Relaxed structures: amorphous As25Ge15S60

A learned potential made each cell by melting and quenching, and set its density. DFT then relaxed only the atoms.

A cell of the glass (20 As, 12 Ge and 48 S atoms), relaxed in r2SCAN-D3:
80
Lattice="13.201 0 0 0 13.201 0 0 0 13.201" pbc="T T T"
S 6.489 9.464 0.006
As 0.274 4.571 0.117
As 9.124 12.145 0.081
S 12.871 2.377 0.467
S 5.134 4.852 0.884
S 11.178 12.308 1.032
S 3.095 1.708 1.412
S 10.858 5.255 1.791
Ge 3.402 3.86 1.904
S 1.544 5.095 1.957
S 0.033 10.163 2.36
S 8.655 7.967 2.628
As 11.012 10.719 2.602
As 10.743 7.214 3.01
S 5.501 7.964 3.406
S 9.054 2.801 3.641
Ge 10.722 4.241 3.754
As 7.305 6.662 3.9
S 4.164 3.989 3.974
S 10.813 12.414 4.16
S 7.195 10.76 4.348
Ge 0.588 10.565 4.439
S 12.431 3.056 4.504
S 0.824 12.777 4.647
S 4.457 0.12 4.932
As 2.43 2.877 4.925
S 10.384 6.083 4.963
S 2.639 9.976 5.065
As 0.675 4.615 5.312
As 5.84 9.172 5.287
As 9.671 1.678 5.519
Ge 2.71 12.164 5.613
S 7.559 0.89 5.658
S 12.259 9.644 5.802
S 7.507 7.679 5.98
Ge 11.162 11.544 6.2
Ge 7.63 11.915 6.207
S 3.911 6.701 6.496
S 6.25 4.194 6.762
S 9.878 3.407 7.012
S 3.045 3.103 7.085
As 4.826 0.372 7.184
S 9.328 11.001 7.337
As 5.682 6.314 7.505
As 0.978 7.524 7.509
S 12.307 12.925 7.516
As 0.898 3.687 7.644
S 6.011 11.652 7.688
S 2.835 12.634 7.765
Ge 7.956 3.764 8.098
S 12.053 7.311 8.321
S 1.836 9.254 8.718
As 10.559 0.462 8.817
As 1.696 5.64 8.95
S 8.805 5.543 9.149
S 7.623 1.949 9.34
S 11.629 2.118 9.889
S 6.796 9.111 9.89
As 5.432 1.951 9.973
As 12.669 5.944 10.001
S 5.039 4.158 10.381
S 4.28 11.428 10.811
Ge 1.739 8.743 10.869
As 7.602 5.986 11.028
As 11.439 0.258 11.097
S 1.948 0.45 11.31
Ge 5.171 9.473 11.393
S 0.141 7.4 11.634
S 3.67 7.871 11.657
Ge 8.119 9.151 11.708
S 9.281 7.273 11.833
S 9.808 10.553 11.789
S 1.981 3.967 11.902
S 1.053 10.507 12.048
S 9.428 0.788 12.087
S 5.664 1.466 12.198
Ge 5.92 3.658 12.397
S 8.06 4.233 12.377
As 2.797 11.881 12.474
Ge 1.714 1.992 12.879

A cell of the glass (20 As, 12 Ge and 48 S atoms), relaxed in r2SCAN-D3:
80
Lattice="13.201 0 0 0 13.201 0 0 0 13.201" pbc="T T T"
As 6.673 10.396 0.12
S 11.626 9.762 0.332
S 6.917 0.582 0.562
Ge 8.481 7.251 0.579
S 12.22 0.804 0.786
S 4.511 9.901 0.773
As 10.302 1.974 1.138
Ge 2.682 5.942 1.075
Ge 3.386 11.786 1.093
As 9.009 13.014 1.091
S 7.978 5.14 1.304
Ge 5.824 4.681 1.376
S 11.539 6.21 1.378
S 4.758 6.615 1.518
S 1.316 11.134 1.677
S 2.179 3.872 1.793
Ge 11.139 8.346 1.983
S 1.453 7.407 2.221
S 8.93 8.48 2.389
S 4.146 13.033 2.76
S 5.549 3.416 3.186
S 11.272 11.59 3.161
As 2.074 0.627 3.325
S 10.575 1.778 3.418
Ge 3.399 3.804 3.662
As 1.58 10.418 3.803
As 12.266 9.59 3.891
S 8.635 1.922 4.051
S 13.022 4.584 4.207
Ge 1.198 6.337 4.187
S 8.001 11.495 4.355
S 2.778 2.073 4.926
S 3.239 5.654 4.881
S 1.441 12.341 4.964
As 10.168 11.744 5.111
As 8.643 3.902 5.302
S 0.382 7.864 5.497
S 10.856 9.598 5.613
As 11.608 5.427 5.832
S 6.441 8.672 6.047
Ge 7.038 10.809 6.237
S 10.593 3.486 6.348
S 5.516 12.354 6.778
S 7.338 2.88 6.862
As 0.288 5.17 7.497
S 9.041 6.84 7.545
As 3.701 11.277 7.677
S 0.334 2.924 7.869
As 6.622 4.764 7.911
S 8.502 10.454 7.907
As 3.152 8.203 7.996
S 0.184 10.581 8.042
As 7.448 8.418 8.09
As 12.162 8.698 8.53
S 8.502 5.525 9.025
S 4.584 9.647 9.001
S 3.675 6.32 9.099
S 3.278 12.902 9.219
Ge 1.243 9.077 9.321
S 12.438 5.561 9.514
S 5.623 3.607 9.591
Ge 12.771 3.406 9.898
S 10.834 9.237 10.285
S 11.017 2.27 10.701
S 13.052 12.609 10.713
Ge 2.019 12.081 10.914
As 4.155 6.885 11.228
As 5.987 5.026 11.314
S 1.921 9.889 11.312
S 6.189 11.342 11.339
S 1.02 2.833 11.509
As 7.331 0.095 11.577
Ge 12.664 1.274 11.855
As 12.018 8.228 11.913
S 2.238 5.994 12.108
S 9.405 12.504 12.114
S 7.093 8.331 12.399
S 2.995 0.002 12.615
As 10.478 6.385 12.615
S 5.089 3.579 12.778

A cell of the glass (20 As, 12 Ge and 48 S atoms), relaxed in r2SCAN-D3:
80
Lattice="13.201 0 0 0 13.201 0 0 0 13.201" pbc="T T T"
As 5.57 12.445 0.948
As 2.296 9.159 1.232
S 10.593 7.793 1.326
S 9.527 4.738 1.365
S 4.469 9.856 1.475
S 12.529 2.876 1.91
As 1.84 12.702 1.947
As 1.309 3.94 1.989
S 3.266 1.229 2.253
As 10.118 6.254 2.929
Ge 0.176 1.161 3.036
As 7.39 10.073 3.096
As 6.583 12.463 3.209
S 0.646 5.559 3.442
S 2.394 6.641 3.358
S 7.945 6.807 3.403
As 5.005 9.601 3.656
S 11.645 0.03 4.039
As 2.209 2.253 4.018
S 4.72 11.77 4.317
S 8.516 2.026 4.668
As 5.224 5.455 4.898
As 1.017 11.531 5.024
S 3.279 6.62 5.201
S 7.921 9.91 5.32
Ge 10.522 1.378 5.413
Ge 7.988 7.687 5.449
S 12.401 10.274 5.485
S 2.355 9.764 5.581
As 9.089 3.962 5.732
S 11.318 3.426 5.75
As 0.534 8.454 5.846
S 4.867 3.604 6.127
As 2.81 0.994 6.336
S 6.263 6.709 6.508
S 9.916 7.123 6.483
S 1.15 12.783 6.893
S 1.636 2.772 7.144
S 10.188 0.281 7.337
As 3.226 4.324 7.577
S 6.423 0.659 7.944
S 8.473 3.633 7.896
S 0.677 8.289 8.104
Ge 8.514 1.449 8.285
As 12.759 6.326 8.262
S 10.379 10.108 8.369
Ge 9.734 7.996 8.558
S 7.672 7.615 9.25
S 6.388 12.241 9.211
S 4.013 3.27 9.408
S 0.995 5.391 9.75
S 11.172 6.838 9.801
S 4.236 6.867 9.838
S 12.932 13.159 9.859
As 9.769 11.044 10.365
S 8.806 1.227 10.513
Ge 4.9 4.895 10.641
S 11.228 3.203 10.826
S 7.086 4.483 10.938
As 7.321 9.216 10.887
S 3.676 10.186 11.008
Ge 6.927 0.162 11.104
Ge 11.988 11.726 11.28
Ge 13.047 4.362 11.365
Ge 12.507 1.454 11.451
S 5.257 1.485 11.697
Ge 4.245 8.134 11.681
S 13.185 9.893 11.701
S 9.415 9.301 11.757
S 1.137 2.627 11.952
S 6.343 7.983 12.501
Ge 1.983 10.591 12.463
As 6.346 3.263 12.697
S 4.423 4.466 12.802
S 11.596 0.032 12.93
S 2.025 12.783 12.879
As 10.414 6.139 12.976
S 7.468 12.169 12.954
S 12.681 5.769 13.052
S 2.722 7.368 13.126

A cell of the glass (20 As, 12 Ge and 48 S atoms), relaxed in r2SCAN-D3:
80
Lattice="13.201 0 0 0 13.201 0 0 0 13.201" pbc="T T T"
S 8.523 11.415 0.119
Ge 4.895 1.992 0.211
S 10.474 4.472 0.166
S 1.197 8.003 0.387
As 0.237 10.071 0.7
S 2.871 1.897 1.139
As 12.919 6.553 1.266
S 6.264 2.828 1.764
As 9.361 4.555 2.103
S 8.837 6.78 2.23
Ge 8.189 11.891 2.248
As 5.668 6.267 2.468
S 2.82 10.609 2.673
S 9.116 0.669 2.828
S 3.568 5.392 2.8
S 12.177 8.039 2.809
S 6.095 12.355 2.852
Ge 6.976 1.181 3.143
S 5.406 8.476 3.088
S 9.026 10.14 3.301
As 3.199 8.548 3.536
S 1.438 0.351 3.629
S 11.016 4.839 3.673
As 10.441 7.014 3.874
S 6.464 5.368 4.412
Ge 1.717 11.503 4.388
Ge 4.445 4.465 4.628
As 4.349 1.976 4.709
S 12.922 10.668 4.814
As 13.014 1.316 4.926
S 1.003 3.281 5.088
S 6.576 1.85 5.207
As 8.024 10.553 5.335
As 3.539 9.079 6.002
S 8.105 8.441 6.16
S 3.055 11.261 6.174
S 3.247 5.296 6.385
S 1.584 8.043 6.586
S 9.817 11.211 6.587
S 11.77 8.068 6.792
S 3.769 1.705 6.863
As 0.136 9.728 6.876
S 0.362 0.753 7.026
As 1.674 2.653 7.146
Ge 9.877 9.128 7.331
S 6.209 5.976 7.669
S 9.77 5.781 7.853
As 4.427 4.69 8.224
S 7.566 2.87 8.642
Ge 7.867 5.063 8.795
S 9.726 0.151 8.991
S 12.48 11.569 9.444
S 3.069 6.03 9.485
S 9.587 9.036 9.542
Ge 9.984 6.834 9.825
S 5.553 8.667 9.784
Ge 9.122 2.012 9.99
S 10.946 3.255 10.18
S 7.071 11.648 10.265
As 12.519 1.66 10.451
S 2.919 1.818 10.713
As 11.095 12.811 10.709
S 8.217 5.895 10.842
As 0.029 9.924 10.824
S 11.876 6.476 10.92
As 4.767 3.014 11.15
As 6.927 9.601 11.333
As 4.019 8.466 11.433
Ge 3.494 5.092 11.483
S 8.356 1.643 12.074
Ge 7.297 12.867 12.089
S 1.43 11.064 12.241
S 1.481 4.675 12.359
S 11.653 9.844 12.448
Ge 1.732 2.466 12.522
S 4.691 6.567 12.611
S 12.941 1.545 12.686
S 5.198 9.821 12.8
S 5.216 13.08 12.827
As 10.868 6.723 12.953

A cell of the glass (20 As, 12 Ge and 48 S atoms), relaxed in r2SCAN-D3:
80
Lattice="13.201 0 0 0 13.201 0 0 0 13.201" pbc="T T T"
S 3.8 3.907 0.021
S 10.68 2.942 0.338
S 2.443 1.139 0.383
As 4.519 0.217 0.501
S 7.57 4.734 0.505
S 4.902 7.017 0.485
As 11.092 0.708 0.641
S 0.849 11.013 0.815
S 1.146 6.288 0.986
S 9.054 8.082 1.049
Ge 3.251 5.688 1.239
S 7.712 1.072 1.289
Ge 8.951 10.181 1.737
Ge 1.248 13.016 1.699
As 5.707 1.947 1.927
S 12.672 1.047 2.242
S 10.595 11.047 2.962
S 7.298 10.546 3.205
S 3.511 5.379 3.439
S 2.324 12.627 3.63
As 3.964 7.573 3.716
As 3.315 1.462 3.917
S 10.192 2.94 3.923
S 5.511 0.906 3.954
As 0.552 3.685 4.356
As 8.488 4.311 4.478
S 13.023 5.891 4.585
Ge 9.027 10.916 4.564
S 2.126 8.284 4.867
S 5.785 7.57 5.037
S 9.517 6.089 5.339
As 11.69 3.035 5.629
S 12.158 0.826 5.714
S 1.071 6.836 5.872
S 9.617 9.321 6.006
S 8.731 12.537 6.067
Ge 2.781 1.737 6.339
S 1.678 3.676 6.305
As 7.696 3.086 6.521
S 5.623 4.093 6.534
Ge 5.642 6.323 6.864
Ge 9.794 11.043 7.392
As 1.592 13.042 7.448
Ge 9.123 6.074 7.547
As 11.567 0.627 7.922
S 3.769 6.726 7.949
S 11.885 11.543 7.87
S 7.259 7.176 8.091
S 8.914 3.937 8.161
As 4.382 2.134 8.289
S 12.677 4.749 8.672
S 0.329 1.199 8.825
S 10.291 7.452 8.837
S 3.442 13.053 8.78
As 6.753 11.109 8.877
S 6.821 0.17 9.04
As 12.515 6.931 9.183
S 2.829 3.367 9.358
S 8.914 10.764 9.4
Ge 3.791 5.352 9.732
As 11.824 3.583 10.395
S 0.889 10.989 10.429
S 5.899 5.127 10.507
S 3.92 9.986 10.533
S 2.447 6.715 10.855
S 8.307 2.254 11.029
As 2.842 11.9 10.971
As 5.982 10.637 11.238
As 7.1 0.382 11.286
S 6.844 8.574 11.413
S 12.207 6.921 11.457
S 0.459 3.566 11.743
S 5.071 1.315 11.79
S 12.389 0.386 11.982
Ge 0.8 5.722 12.026
As 9.017 8.935 12.114
As 12.675 11.344 12.208
Ge 5.587 5.129 12.69
S 8.901 11.084 12.903
Ge 8.483 2.757 13.186

A cell of the glass (20 As, 12 Ge and 48 S atoms), relaxed in r2SCAN-D3:
80
Lattice="13.201 0 0 0 13.201 0 0 0 13.201" pbc="T T T"
Ge 4.793 8.735 0.049
Ge 9.394 5.536 0.234
As 3.728 5.5 0.295
As 12.126 7.149 0.344
S 6.967 9.022 0.444
S 9.91 7.638 0.78
S 6.492 12.415 0.757
S 2.95 0.52 1.028
S 5.94 2.861 1.044
As 0.889 9.861 1.16
Ge 4.413 12.003 1.219
S 9.313 0.824 1.512
S 12.767 1.574 1.528
S 3.808 7.411 1.58
Ge 4.066 2.296 1.93
As 13.178 3.72 1.862
S 2.724 4.168 1.983
S 10.08 4.288 1.959
S 12.9 8.208 2.18
Ge 7.04 0.934 2.275
S 0.754 11.36 2.852
S 10.175 10.67 3.016
S 4.404 10.921 3.176
Ge 9.755 12.844 3.287
As 10.367 6.102 3.423
S 8.197 6.658 3.729
As 13.181 1.21 3.756
S 4.203 1.575 4.046
S 0.017 3.493 4.082
As 2.376 10.54 4.206
S 7.723 3.016 4.382
As 8.471 10.315 4.513
S 4.801 5.084 4.557
S 7.927 12.533 4.572
S 11.24 0.596 4.707
Ge 5.577 3.047 4.972
Ge 8.274 5.015 5.259
S 10.471 4.912 5.378
S 2.058 12.294 5.601
S 5.036 8.175 5.809
S 12.404 8.521 6.07
Ge 5.323 6.084 6.455
S 9.466 10.489 6.552
As 10.271 8.418 6.859
S 5.197 11.283 6.877
S 5.832 2.345 7.055
S 7.378 5.644 7.207
As 3.075 11.795 7.558
S 9.162 0.969 7.79
As 11.184 1.949 7.822
As 4.946 9.252 7.815
S 3.858 5.508 8.034
S 12.468 11.274 8.044
S 2.711 9.606 8.06
As 12.277 9.004 8.236
Ge 4.462 3.384 8.44
S 2.632 2.109 8.6
S 10.803 3.998 8.683
S 12.229 1.161 9.682
S 6.474 13.134 9.659
Ge 8.643 0.443 9.886
Ge 11.794 12.216 9.941
S 5.604 3.427 10.342
As 9.142 4.005 10.26
As 3.036 0.952 10.477
S 9.684 11.753 10.54
As 1.492 4.559 10.844
As 5.477 1.321 11.16
S 9.153 2.005 11.382
S 5.077 7.553 11.365
S 0.051 11.86 11.63
S 10.641 4.99 11.661
As 7.3 7.599 11.915
S 12.486 8.644 11.923
As 2.681 2.813 12.084
S 0.447 2.996 12.1
S 1.889 6.201 12.379
S 3.733 10.633 12.739
S 7.25 5.516 12.923
As 12.069 10.597 13.055
